Relaxed crystal structures

YF2 (I4/mmm), relaxed in r2SCAN:
{"group": "I4/mmm", "cell": {"a": 3.65, "c": 6.268}, "sites": [["Y", "2a", 0, 0, 0], ["F", "4d", 0, 0.5, 0.25]]}
